Relaxed structures from a DFT study of Be in place of Ga at the 180° domain wall on (10-10) in wurtzite GaN

They can include metastable forms and reference structures, such as a clean host or a free molecule. Learned potentials proposed many of the starting structures, and made any amorphous part.

The defect with the wall at one place (BeGa107N108, charge -1), relaxed in r2SCAN+rVV10:
216
Lattice="10.3488 0 0 0 9.5308 0 0.0003 1.5883 24.8542" pbc="T T T"
N 2.856 2.295 0.972
Ga 4.836 2.295 0.984
N 8.031 2.295 0.973
Ga 10.011 2.295 0.987
N 2.856 5.471 0.972
Ga 4.836 5.471 0.984
N 8.031 5.471 0.973
Ga 10.011 5.471 0.986
N 2.856 8.649 0.971
Ga 4.836 8.649 0.983
N 8.031 8.649 0.973
Ga 10.011 8.649 0.985
N 0.288 0.706 1.873
Ga 2.23 0.706 1.858
N 5.463 0.706 1.87
Ga 7.405 0.706 1.859
N 0.288 3.883 1.875
Ga 2.23 3.883 1.859
N 5.463 3.883 1.871
Ga 7.405 3.883 1.86
N 0.288 7.06 1.873
Ga 2.23 7.06 1.858
N 5.463 7.06 1.87
Ga 7.405 7.06 1.859
N 2.866 0.706 3.699
Ga 4.813 0.706 3.713
N 8.04 0.706 3.7
Ga 9.987 0.706 3.718
N 2.865 3.883 3.701
Ga 4.812 3.883 3.715
N 8.04 3.883 3.701
Ga 9.987 3.883 3.722
N 2.866 7.06 3.699
Ga 4.813 7.06 3.713
N 8.04 7.06 3.699
Ga 9.987 7.061 3.718
N 0.279 2.293 4.627
Ga 2.23 2.294 4.625
N 5.455 2.294 4.619
Ga 7.407 2.294 4.625
N 0.279 5.474 4.627
Ga 2.23 5.473 4.625
N 5.455 5.472 4.619
Ga 7.407 5.473 4.625
N 0.28 8.649 4.624
Ga 2.231 8.649 4.624
N 5.455 8.649 4.618
Ga 7.407 8.649 4.625
N 2.868 2.293 6.454
Ga 4.818 2.293 6.465
N 8.043 2.293 6.455
Ga 9.993 2.288 6.478
N 2.868 5.474 6.454
Ga 4.818 5.474 6.465
N 8.043 5.473 6.455
Ga 9.993 5.479 6.478
N 2.869 8.649 6.452
Ga 4.819 8.649 6.464
N 8.044 8.649 6.454
Ga 9.995 8.649 6.476
N 0.281 0.701 7.391
Ga 2.229 0.703 7.385
N 5.458 0.705 7.372
Ga 7.41 0.704 7.386
N 0.282 3.883 7.374
Ga 2.23 3.883 7.376
N 5.458 3.883 7.369
Ga 7.408 3.883 7.378
N 0.281 7.065 7.391
Ga 2.229 7.063 7.385
N 5.458 7.061 7.372
Ga 7.41 7.063 7.386
N 2.872 0.697 9.209
Ga 4.825 0.696 9.221
N 8.05 0.708 9.207
N 2.875 3.883 9.202
Ga 4.824 3.883 9.215
N 8.045 3.883 9.206
Ga 9.997 3.883 9.224
N 2.872 7.069 9.209
Ga 4.825 7.071 9.221
N 8.05 7.059 9.207
Ga 10.004 0.674 9.264
Ga 10.004 7.093 9.264
N 0.289 2.296 10.12
Ga 2.23 2.292 10.115
N 5.459 2.294 10.12
Ga 7.409 2.291 10.123
N 0.289 5.47 10.12
Ga 2.23 5.475 10.115
N 5.459 5.473 10.12
Ga 7.409 5.476 10.123
Ga 2.18 8.649 10.14
N 5.487 8.649 10.124
N 0.25 8.649 10.229
Ga 7.452 8.649 10.16
N 2.906 8.649 11.943
N 8.182 8.649 11.95
Ga 10.005 2.248 11.972
N 2.878 2.285 11.95
Ga 4.822 2.283 11.969
N 8.06 2.296 11.952
N 2.878 5.481 11.95
Ga 4.822 5.484 11.969
N 8.06 5.47 11.952
Ga 10.005 5.519 11.972
Ga 4.833 8.649 11.963
Be 9.988 8.649 11.967
N 0.268 3.883 12.828
Ga 2.245 3.883 12.82
N 5.445 3.883 12.837
Ga 7.432 3.883 12.828
Ga 2.192 7.086 12.799
N 5.484 7.065 12.83
Ga 7.489 7.096 12.819
N 0.229 7.16 12.786
N 0.229 10.137 12.786
Ga 2.192 10.211 12.799
N 5.484 10.232 12.83
Ga 7.489 10.201 12.819
Ga 0.305 7.081 14.717
Ga 0.305 10.217 14.717
Ga 0.335 3.883 14.764
N 2.317 3.883 14.769
Ga 5.508 3.883 14.773
N 7.486 3.883 14.777
N 2.298 7.062 14.755
Ga 5.524 7.062 14.761
N 7.498 7.062 14.777
N 2.299 10.235 14.755
Ga 5.524 10.235 14.761
N 7.498 10.235 14.777
Ga 2.935 2.284 15.628
Ga 8.121 2.294 15.643
Ga 2.935 5.482 15.628
Ga 8.121 5.473 15.643
Ga 2.933 8.649 15.623
N 4.881 2.289 15.66
N 10.06 2.287 15.65
N 4.881 5.477 15.66
N 10.06 5.479 15.65
N 4.881 8.649 15.657
Ga 8.122 8.649 15.651
N 10.055 8.649 15.672
Ga 0.361 2.289 17.48
N 2.308 2.293 17.488
Ga 5.534 2.293 17.49
N 7.481 2.294 17.496
Ga 0.361 5.477 17.48
N 2.308 5.473 17.488
Ga 5.534 5.473 17.49
N 7.481 5.472 17.496
Ga 0.364 8.649 17.487
N 2.31 8.649 17.488
Ga 5.531 8.649 17.489
N 7.477 8.649 17.501
Ga 2.942 3.883 18.393
N 4.894 3.883 18.409
Ga 8.12 3.883 18.4
N 10.071 3.883 18.403
Ga 2.943 7.061 18.397
N 4.894 7.06 18.412
Ga 8.119 7.06 18.403
N 10.069 7.06 18.412
Ga 2.943 10.236 18.397
N 4.894 10.237 18.412
Ga 8.119 10.237 18.403
N 10.069 10.237 18.412
Ga 0.357 3.883 20.238
N 2.308 3.883 20.242
Ga 5.532 3.883 20.242
N 7.483 3.883 20.246
Ga 0.357 7.06 20.243
N 2.308 7.06 20.244
Ga 5.532 7.06 20.244
N 7.482 7.06 20.249
Ga 0.357 10.238 20.243
N 2.308 10.237 20.245
Ga 5.532 10.237 20.244
N 7.482 10.237 20.249
Ga 2.949 2.295 21.15
N 4.896 2.295 21.166
Ga 8.124 2.295 21.154
N 10.071 2.296 21.165
Ga 2.949 5.471 21.15
N 4.896 5.471 21.166
Ga 8.124 5.471 21.154
N 10.071 5.47 21.165
Ga 2.949 8.649 21.151
N 4.896 8.649 21.166
Ga 8.124 8.649 21.154
N 10.071 8.649 21.166
Ga 0.357 2.296 23.008
N 2.299 2.295 22.993
Ga 5.532 2.295 23.008
N 7.474 2.295 22.996
Ga 0.357 5.471 23.008
N 2.299 5.471 22.993
Ga 5.532 5.471 23.008
N 7.474 5.471 22.996
Ga 0.357 8.648 23.009
N 2.299 8.649 22.994
Ga 5.532 8.649 23.009
N 7.474 8.648 22.997
Ga 2.925 3.883 23.882
N 4.905 3.883 23.893
Ga 8.1 3.883 23.884
N 10.081 3.883 23.895
Ga 2.925 7.06 23.882
N 4.905 7.06 23.893
Ga 8.1 7.06 23.884
N 10.081 7.059 23.895
Ga 2.925 10.237 23.882
N 4.905 10.237 23.893
Ga 8.1 10.237 23.884
N 10.081 10.238 23.894

The defect with the wall at one place (BeGa107N108, charge -1), relaxed in r2SCAN+rVV10:
216
Lattice="10.3488 0 0 0 9.5308 0 0.0003 1.5883 24.8542" pbc="T T T"
N 2.854 2.295 0.973
Ga 4.835 2.295 0.984
N 8.029 2.295 0.973
Ga 10.009 2.295 0.986
N 2.854 5.471 0.972
Ga 4.834 5.471 0.984
N 8.029 5.471 0.973
Ga 10.009 5.471 0.986
N 2.854 8.649 0.972
Ga 4.835 8.649 0.984
N 8.03 8.649 0.972
Ga 10.009 8.649 0.985
N 0.287 0.706 1.871
Ga 2.229 0.706 1.858
N 5.462 0.706 1.869
Ga 7.404 0.706 1.858
N 0.287 3.883 1.874
Ga 2.229 3.883 1.859
N 5.462 3.883 1.87
Ga 7.404 3.883 1.859
N 0.287 7.06 1.871
Ga 2.229 7.06 1.858
N 5.462 7.06 1.869
Ga 7.404 7.06 1.858
N 2.866 0.706 3.698
Ga 4.812 0.706 3.712
N 8.04 0.706 3.698
Ga 9.987 0.706 3.716
N 2.865 3.883 3.7
Ga 4.812 3.883 3.714
N 8.04 3.883 3.699
Ga 9.987 3.883 3.72
N 2.866 7.06 3.698
Ga 4.812 7.06 3.712
N 8.04 7.06 3.697
Ga 9.987 7.061 3.716
N 0.28 2.293 4.624
Ga 2.231 2.294 4.624
N 5.455 2.294 4.618
Ga 7.407 2.294 4.623
N 0.28 5.474 4.624
Ga 2.231 5.473 4.624
N 5.455 5.472 4.618
Ga 7.407 5.473 4.623
N 0.28 8.649 4.623
Ga 2.231 8.649 4.624
N 5.455 8.648 4.617
Ga 7.407 8.649 4.623
N 2.869 2.292 6.454
Ga 4.819 2.292 6.463
N 8.044 2.293 6.452
Ga 9.994 2.287 6.475
N 2.869 5.474 6.454
Ga 4.819 5.474 6.463
N 8.044 5.474 6.451
Ga 9.994 5.479 6.475
N 2.87 8.649 6.452
Ga 4.819 8.649 6.462
N 8.044 8.649 6.451
Ga 9.995 8.649 6.473
N 0.282 0.701 7.39
Ga 2.23 0.703 7.386
N 5.459 0.705 7.371
Ga 7.412 0.704 7.385
N 0.283 3.883 7.37
Ga 2.232 3.883 7.377
N 5.459 3.883 7.367
Ga 7.41 3.883 7.375
N 0.282 7.066 7.389
Ga 2.23 7.064 7.386
N 5.459 7.061 7.371
Ga 7.411 7.063 7.385
N 2.873 0.697 9.211
Ga 4.824 0.696 9.218
N 8.051 0.707 9.204
N 2.876 3.883 9.203
Ga 4.824 3.883 9.212
N 8.046 3.883 9.201
Ga 9.998 3.883 9.218
N 2.873 7.07 9.211
Ga 4.824 7.071 9.218
N 8.051 7.059 9.203
Ga 10.005 0.673 9.261
Ga 10.005 7.093 9.261
N 0.291 2.297 10.116
Ga 2.235 2.291 10.123
N 5.461 2.293 10.118
Ga 7.414 2.291 10.124
N 0.29 5.469 10.116
Ga 2.235 5.475 10.123
N 5.461 5.473 10.118
Ga 7.414 5.475 10.124
N 5.489 8.649 10.123
N 0.25 8.649 10.232
Ga 2.185 8.649 10.152
Ga 7.458 8.649 10.162
Ga 10.008 2.249 11.96
N 2.873 2.286 11.956
Ga 4.826 2.284 11.96
N 8.052 2.296 11.951
N 2.872 5.481 11.957
Ga 4.826 5.482 11.96
N 8.052 5.47 11.952
Ga 10.008 5.518 11.959
N 2.901 8.649 11.951
Ga 4.835 8.649 11.955
N 8.169 8.649 11.953
Be 9.997 8.648 11.953
Ga 2.179 7.086 12.838
Ga 7.455 7.095 12.837
N 0.246 7.155 12.806
N 0.247 10.142 12.806
Ga 2.178 10.211 12.838
Ga 7.455 10.202 12.837
N 0.281 3.883 12.854
Ga 2.225 3.883 12.85
N 5.46 3.883 12.866
Ga 7.412 3.883 12.852
N 5.488 7.064 12.865
N 5.488 10.233 12.865
Ga 10.004 7.085 14.646
Ga 10.004 10.213 14.646
N 2.881 3.883 14.694
Ga 4.821 3.883 14.704
N 8.054 3.883 14.698
Ga 9.998 3.883 14.692
N 2.879 7.063 14.682
Ga 4.822 7.062 14.691
N 8.058 7.062 14.7
N 2.879 10.235 14.682
Ga 4.822 10.235 14.691
N 8.058 10.235 14.7
N 0.269 2.283 15.569
Ga 2.246 2.289 15.561
N 5.445 2.293 15.588
Ga 7.429 2.289 15.568
N 0.269 5.484 15.569
Ga 2.246 5.478 15.561
N 5.445 5.474 15.588
Ga 7.429 5.477 15.568
N 0.275 8.649 15.588
Ga 2.249 8.649 15.568
N 5.444 8.649 15.589
Ga 7.429 8.649 15.572
Ga 0.329 2.29 17.507
N 2.311 2.293 17.517
Ga 5.509 2.294 17.522
N 7.487 2.294 17.524
Ga 0.329 5.476 17.507
N 2.311 5.473 17.517
Ga 5.509 5.472 17.522
N 7.487 5.472 17.524
Ga 0.331 8.649 17.515
N 2.314 8.649 17.523
Ga 5.507 8.649 17.523
N 7.485 8.649 17.527
Ga 2.937 3.883 18.388
N 4.88 3.883 18.417
Ga 8.116 3.883 18.393
N 10.058 3.883 18.408
Ga 2.939 7.06 18.392
N 4.881 7.059 18.42
Ga 8.116 7.06 18.395
N 10.056 7.06 18.417
Ga 2.939 10.238 18.392
N 4.881 10.238 18.42
Ga 8.116 10.237 18.395
N 10.056 10.237 18.417
Ga 0.357 3.883 20.245
N 2.305 3.883 20.244
N 7.479 3.883 20.247
Ga 0.357 7.06 20.25
N 2.305 7.06 20.247
N 7.479 7.06 20.249
Ga 0.357 10.238 20.25
N 2.305 10.237 20.247
N 7.479 10.237 20.249
Ga 5.531 3.883 20.251
Ga 5.531 7.06 20.253
Ga 5.532 10.237 20.253
Ga 2.944 2.295 21.15
N 4.892 2.295 21.168
Ga 8.12 2.295 21.152
N 10.067 2.296 21.166
Ga 2.944 5.471 21.15
N 4.892 5.471 21.168
Ga 8.12 5.471 21.152
N 10.067 5.47 21.166
Ga 2.944 8.649 21.151
N 4.892 8.649 21.168
Ga 8.12 8.649 21.153
N 10.067 8.649 21.167
Ga 0.355 2.295 23.009
N 2.296 2.295 22.995
Ga 5.529 2.295 23.011
N 7.471 2.295 22.996
Ga 0.355 5.471 23.009
N 2.296 5.471 22.995
Ga 5.529 5.471 23.011
N 7.471 5.471 22.996
Ga 0.355 8.648 23.01
N 2.296 8.648 22.996
Ga 5.529 8.648 23.011
N 7.471 8.648 22.997
Ga 2.922 3.883 23.883
N 4.903 3.883 23.894
Ga 8.098 3.883 23.884
N 10.078 3.883 23.894
Ga 2.922 7.06 23.883
N 4.902 7.06 23.894
Ga 8.097 7.06 23.884
N 10.078 7.059 23.894
Ga 2.922 10.237 23.883
N 4.903 10.237 23.893
Ga 8.097 10.237 23.883
N 10.078 10.237 23.893
